Relaxed crystal structures

FeCo3Ge (R-3m), relaxed in r2SCAN:
{"group": "R-3m", "cell": {"a": 4.003, "c": 24.606}, "sites": [["Co", "3a", 0, 0, 0], ["Co", "6c", 0, 0, 0.1013], ["Fe", "6c", 0, 0, 0.2006], ["Co", "6c", 0, 0, 0.2996], ["Ge", "6c", 0, 0, 0.3984], ["Co", "3b", 0, 0, 0.5]]}
